Relaxed structures: I41/amd TiO2(101) on Cmc21 Rb2S3(100)

4 cells of TiO2(101) on 1 of Rb2S3(100), with [010] along [001]; the film is strained by +1.2% and +0.9% in the plane and −0.8% along its normal. The learned potential PET-MAD placed the film on the substrate, for up to three pairs of terminations. DFT then relaxed up to 6 Å on each side of the interface, with the rest of the substrate held and the rest of the film rigid, and the same atoms of each slab alone.

The interface (96 O, 20 Rb, 30 S and 48 Ti atoms), relaxed in r2SCAN+rVV10:
194
Lattice="7.6384 0 0 0 10.3684 0 0 0 51.84" pbc="T T F"
S 6.469 3.045 6.517
S 2.652 7.331 6.516
Rb 1.786 4.271 7.827
Rb 5.609 6.092 7.83
S 5.302 2.86 8.209
S 1.473 7.5 8.202
Rb 0.042 0.663 8.349
Rb 3.852 9.7 8.356
S 6.441 3.512 9.841
S 2.61 6.855 9.838
S 2.586 1.789 10.169
S 6.401 8.586 10.167
Rb 5.507 1.085 11.865
S 1.402 2.134 11.865
Rb 3.799 4.443 11.865
Rb 7.618 5.926 11.865
S 5.221 8.234 11.865
Rb 1.688 9.284 11.865
S 2.567 1.681 13.535
S 6.386 8.688 13.535
S 6.386 3.503 13.926
S 2.567 6.865 13.926
Rb 7.618 0.741 15.596
S 5.221 3.05 15.596
Rb 1.688 4.1 15.596
Rb 5.507 6.269 15.596
S 1.402 7.318 15.596
Rb 3.799 9.627 15.596
S 6.386 3.503 17.266
S 2.567 6.865 17.266
S 2.567 1.681 17.658
S 6.386 8.688 17.658
Rb 3.751 4.384 19.137
Rb 7.561 5.902 19.3
S 5.193 8.239 19.327
Rb 1.678 9.302 19.337
S 1.423 2.149 19.351
Rb 5.626 1.123 19.506
S 2.56 1.655 21.028
S 2.641 6.756 20.993
S 6.36 8.582 21.035
S 5.999 3.909 21.448
S 1.554 7.291 22.634
S 6.058 2.761 23.146
Rb 2.93 4.415 23.186
Rb 4.238 0.079 23.379
Rb 0.456 10.194 23.381
Rb 6.26 6.126 23.741
S 0.328 2.835 23.932
S 3.012 7.622 24.098
O 2.356 0.023 25.569
O 0.582 5.257 25.646
O 6.213 10.299 25.611
O 4.354 5.125 25.664
O 2.415 3.019 26.238
O 0.496 8.208 26.216
Ti 0.509 3.512 26.337
Ti 2.385 8.664 26.305
O 6.206 3.051 26.446
O 4.36 8.228 26.391
Ti 4.308 3.522 26.54
Ti 6.244 8.716 26.543
O 4.311 1.527 26.942
O 0.493 1.567 27.013
O 6.241 6.739 26.957
Ti 2.394 1.14 27.062
Ti 6.238 1.206 27.108
Ti 0.537 6.349 27.106
Ti 4.315 6.385 27.127
O 2.424 6.787 27.12
O 2.407 9.683 27.916
O 0.505 4.502 27.956
O 4.241 4.479 28.025
O 6.298 9.681 28.012
O 2.425 1.536 29.056
O 6.189 1.526 29.057
O 0.458 6.726 29.086
O 4.386 6.703 29.071
Ti 0.497 4.904 29.839
Ti 2.408 10.098 29.818
Ti 4.317 4.896 29.912
Ti 6.228 10.086 29.91
O 2.402 4.521 30.02
O 6.221 4.502 29.992
O 0.507 9.706 30.001
O 4.322 9.691 29.975
O 0.491 3.014 30.518
O 4.316 3.027 30.549
O 2.418 8.202 30.506
O 6.228 8.23 30.557
Ti 2.408 2.665 30.666
Ti 6.227 2.665 30.666
Ti 0.498 7.849 30.666
Ti 4.317 7.849 30.666
O 2.408 0.801 31.411
O 6.227 0.801 31.411
O 0.498 5.985 31.411
O 4.317 5.985 31.411
O 2.408 2.981 32.564
O 6.227 2.981 32.564
O 0.499 8.165 32.564
O 4.318 8.165 32.564
Ti 2.408 1.117 33.309
Ti 6.227 1.117 33.309
Ti 0.498 6.301 33.309
Ti 4.318 6.301 33.309
O 0.498 0.749 33.459
O 4.318 0.749 33.459
O 2.408 5.933 33.459
O 6.227 5.933 33.459
O 0.498 4.449 34.006
O 4.318 4.449 34.006
O 2.408 9.633 34.006
O 6.227 9.633 34.006
Ti 2.408 4.081 34.155
Ti 6.227 4.081 34.155
Ti 0.498 9.265 34.155
Ti 4.317 9.265 34.155
O 2.408 2.217 34.9
O 6.227 2.217 34.9
O 0.498 7.402 34.9
O 4.317 7.402 34.9
O 2.408 4.397 36.053
O 6.227 4.397 36.053
O 0.499 9.581 36.053
O 4.318 9.581 36.053
Ti 2.408 2.533 36.799
Ti 6.227 2.533 36.799
Ti 0.498 7.718 36.799
Ti 4.318 7.718 36.799
O 0.498 2.166 36.948
O 4.318 2.166 36.948
O 2.408 7.35 36.948
O 6.227 7.35 36.948
O 2.408 0.681 37.496
O 6.227 0.681 37.496
O 0.498 5.866 37.496
O 4.318 5.866 37.496
Ti 0.498 0.314 37.644
Ti 4.317 0.314 37.644
Ti 2.408 5.498 37.644
Ti 6.227 5.498 37.644
O 2.408 3.634 38.389
O 6.227 3.634 38.389
O 0.498 8.818 38.389
O 4.317 8.818 38.389
O 0.499 0.629 39.542
O 4.318 0.629 39.542
O 2.408 5.814 39.542
O 6.227 5.814 39.542
Ti 2.408 3.95 40.288
Ti 6.227 3.95 40.288
Ti 0.498 9.134 40.288
Ti 4.318 9.134 40.288
O 0.498 3.582 40.437
O 4.318 3.582 40.437
O 2.408 8.766 40.437
O 6.227 8.766 40.437
O 2.408 2.096 40.943
O 6.227 2.096 40.943
O 0.498 7.281 40.943
O 4.318 7.281 40.943
Ti 0.503 1.691 41.075
Ti 4.323 1.691 41.075
Ti 2.413 6.875 41.075
Ti 6.232 6.875 41.075
O 2.406 5.103 41.891
O 6.226 5.103 41.891
O 0.497 10.287 41.891
O 4.316 10.287 41.891
O 0.496 2.164 42.96
O 4.315 2.164 42.96
O 2.406 7.348 42.96
O 6.225 7.348 42.96
Ti 0.487 0.299 43.924
Ti 4.306 0.299 43.924
Ti 2.397 5.483 43.924
Ti 6.216 5.483 43.924
O 0.496 5.106 43.969
O 4.315 5.106 43.969
O 2.405 10.29 43.969
O 6.224 10.29 43.969
Ti 0.494 3.124 44.453
Ti 4.313 3.124 44.453
Ti 2.404 8.308 44.453
Ti 6.223 8.308 44.453
O 2.405 3.627 44.65
O 6.224 3.627 44.65
O 0.495 8.811 44.65
O 4.314 8.811 44.65
O 0.493 1.518 45.321
O 4.312 1.518 45.321
O 2.402 6.703 45.321
O 6.221 6.703 45.321

The strained slab of I41/amd TiO2(101) alone (96 O and 48 Ti atoms), relaxed in r2SCAN+rVV10:
144
Lattice="7.6384 0 0 0 10.3684 0 0 0 33.6" pbc="T T F"
O 0.493 5.128 6.955
O 4.312 5.128 6.955
O 2.402 10.312 6.955
O 6.222 10.312 6.955
O 2.402 3.009 7.63
O 6.221 3.009 7.63
O 0.493 8.193 7.63
O 4.312 8.193 7.63
Ti 0.493 3.524 7.807
Ti 4.312 3.524 7.807
Ti 2.402 8.708 7.807
Ti 6.221 8.708 7.807
O 0.492 1.539 8.305
O 4.312 1.539 8.305
O 2.402 6.723 8.305
O 6.221 6.723 8.305
Ti 2.403 1.166 8.36
Ti 6.222 1.166 8.36
Ti 0.494 6.35 8.36
Ti 4.313 6.35 8.36
O 0.493 4.466 9.312
O 4.312 4.466 9.312
O 2.403 9.65 9.312
O 6.222 9.65 9.312
O 2.402 1.534 10.382
O 6.221 1.534 10.382
O 0.493 6.718 10.382
O 4.312 6.718 10.382
Ti 0.492 4.948 11.198
Ti 4.312 4.948 11.198
Ti 2.402 10.132 11.198
Ti 6.221 10.132 11.198
O 2.403 4.54 11.326
O 6.222 4.54 11.326
O 0.493 9.724 11.326
O 4.312 9.724 11.326
O 0.493 3.047 11.859
O 4.312 3.047 11.859
O 2.403 8.231 11.859
O 6.222 8.231 11.859
Ti 2.404 2.693 11.986
Ti 6.223 2.693 11.986
Ti 0.494 7.877 11.986
Ti 4.313 7.877 11.986
O 2.404 0.829 12.732
O 6.223 0.829 12.732
O 0.494 6.013 12.732
O 4.313 6.013 12.732
O 2.404 3.009 13.885
O 6.223 3.009 13.885
O 0.494 8.193 13.885
O 4.314 8.193 13.885
Ti 2.404 1.145 14.63
Ti 6.223 1.145 14.63
Ti 0.494 6.329 14.63
Ti 4.313 6.329 14.63
O 0.494 0.777 14.779
O 4.313 0.777 14.779
O 2.404 5.962 14.779
O 6.223 5.962 14.779
O 0.494 4.478 15.327
O 4.313 4.478 15.327
O 2.404 9.662 15.327
O 6.223 9.662 15.327
Ti 2.404 4.11 15.475
Ti 6.223 4.11 15.475
Ti 0.494 9.294 15.475
Ti 4.313 9.294 15.475
O 2.404 2.246 16.221
O 6.223 2.246 16.221
O 0.494 7.43 16.221
O 4.313 7.43 16.221
O 2.404 4.426 17.374
O 6.223 4.426 17.374
O 0.494 9.61 17.374
O 4.314 9.61 17.374
Ti 2.404 2.562 18.119
Ti 6.223 2.562 18.119
Ti 0.494 7.746 18.119
Ti 4.313 7.746 18.119
O 0.494 2.194 18.268
O 4.313 2.194 18.268
O 2.404 7.378 18.268
O 6.223 7.378 18.268
O 2.404 0.71 18.816
O 6.223 0.71 18.816
O 0.494 5.894 18.816
O 4.313 5.894 18.816
Ti 0.494 0.342 18.965
Ti 4.313 0.342 18.965
Ti 2.404 5.526 18.965
Ti 6.223 5.526 18.965
O 2.404 3.662 19.71
O 6.223 3.662 19.71
O 0.494 8.846 19.71
O 4.313 8.846 19.71
O 0.494 0.658 20.863
O 4.314 0.658 20.863
O 2.404 5.842 20.863
O 6.223 5.842 20.863
Ti 2.404 3.978 21.608
Ti 6.223 3.978 21.608
Ti 0.494 9.162 21.608
Ti 4.313 9.162 21.608
O 0.494 3.61 21.758
O 4.313 3.61 21.758
O 2.404 8.794 21.758
O 6.223 8.794 21.758
O 2.404 2.125 22.263
O 6.223 2.125 22.263
O 0.494 7.309 22.263
O 4.313 7.309 22.263
Ti 0.499 1.72 22.395
Ti 4.318 1.72 22.395
Ti 2.409 6.904 22.395
Ti 6.228 6.904 22.395
O 2.402 5.132 23.212
O 6.221 5.132 23.212
O 0.492 10.316 23.212
O 4.312 10.316 23.212
O 0.492 2.193 24.281
O 4.311 2.193 24.281
O 2.401 7.377 24.281
O 6.221 7.377 24.281
Ti 0.483 0.327 25.244
Ti 4.302 0.327 25.244
Ti 2.392 5.511 25.244
Ti 6.212 5.511 25.244
O 0.491 5.134 25.289
O 4.311 5.134 25.289
O 2.401 10.318 25.289
O 6.22 10.318 25.289
Ti 0.49 3.152 25.773
Ti 4.309 3.152 25.773
Ti 2.399 8.337 25.773
Ti 6.219 8.337 25.773
O 2.401 3.655 25.971
O 6.22 3.655 25.971
O 0.491 8.84 25.971
O 4.31 8.84 25.971
O 0.488 1.547 26.641
O 4.308 1.547 26.641
O 2.398 6.731 26.641
O 6.217 6.731 26.641
